Relaxed point defects in Ti5N2 (C2/c)

Each is one defect in a periodic cell, named by the atoms that it adds and removes. Nearby atoms may have rearranged, and its site needn't be the most stable one. Unless it was free, the lattice is the bulk crystal's, which may come from another functional.

Cr in place of one N atom (CrN23Ti60), relaxed in r2SCAN:
84
Lattice="5.2289 -7.4802 5.5707 5.2289 7.4802 5.5707 -13.2579 0 -0.0312" pbc="T T T"
Ti -10.694 -0.446 0.691
N -8.849 -1.29 1.089
N -2.286 1.233 1.073
Ti -0.611 0.08 1.353
Cr 1.37 1.257 1.614
N -5.092 -1.264 1.677
Ti -3.272 -0.306 2.045
Ti -9.731 2.187 2.11
Ti 0.752 -2.11 2.634
Ti -5.968 0.318 2.65
Ti 0.584 3.031 2.628
Ti -2.053 -2.767 2.895
Ti -8.734 -0.325 2.905
Ti -2.065 2.152 2.917
Ti 1.842 -4.637 3.537
Ti -4.795 -2.137 3.526
Ti -4.781 2.809 3.507
Ti 1.905 0.332 3.729
N -9.578 -3.703 3.867
N -2.96 -1.202 3.879
N -9.521 1.297 3.938
N -2.934 3.75 3.875
Ti -7.683 -2.848 4.132
Ti -1.05 -5.342 4.171
Ti -1.063 -0.373 4.179
Ti -7.65 2.155 4.169
Ti -1.055 4.631 4.192
N -5.767 -3.68 4.425
N 0.848 -1.237 4.48
N -5.769 1.275 4.452
N 0.865 3.79 4.506
Ti -3.948 -4.65 4.788
Ti 2.711 -2.165 4.848
Ti -3.93 0.337 4.814
Ti 2.699 2.871 4.823
Ti -3.926 5.292 4.792
Ti -6.72 -5.365 5.009
Ti -0.031 -2.803 5.433
Ti -6.63 -0.323 5.413
Ti -0.018 2.197 5.45
Ti -6.647 4.632 5.406
Ti -0.033 7.189 5.44
Ti 3.827 5.269 5.639
Ti -2.759 -7.19 5.662
Ti 3.926 -4.712 5.707
Ti -2.78 -2.189 5.68
Ti -2.771 2.789 5.685
Ti 3.871 0.317 5.752
Ti 1.141 -5.307 6.298
Ti -5.553 -2.888 6.306
Ti 1.142 -0.345 6.331
Ti -5.488 2.151 6.298
Ti 1.144 4.677 6.334
N -3.664 -3.766 6.615
N 2.98 -1.287 6.686
N -3.641 1.205 6.663
N 2.986 3.712 6.678
Ti -1.74 -4.62 6.941
Ti -1.742 5.36 6.949
Ti 4.889 -2.056 6.984
Ti -1.74 0.372 6.96
Ti 4.891 2.883 6.984
N 0.165 -3.777 7.24
N 6.792 -1.261 7.248
N 0.169 1.216 7.238
N 6.783 3.712 7.26
Ti 2.018 -2.845 7.6
Ti -4.645 -0.342 7.565
Ti 2.012 2.158 7.595
Ti -4.617 4.619 7.567
Ti -0.691 2.842 8.149
Ti -0.719 -2.202 8.2
Ti 5.909 0.346 8.21
Ti -3.483 -2.798 8.434
Ti 3.154 -0.309 8.49
Ti -3.48 2.208 8.454
Ti 7.03 -2.118 9.101
Ti 0.458 0.323 9.07
N -4.376 -1.218 9.398
N 2.283 1.292 9.444
Ti -2.45 -0.431 9.782
N -0.543 -1.248 9.98
N 6.076 1.294 10.027
Ti 7.902 0.321 10.368
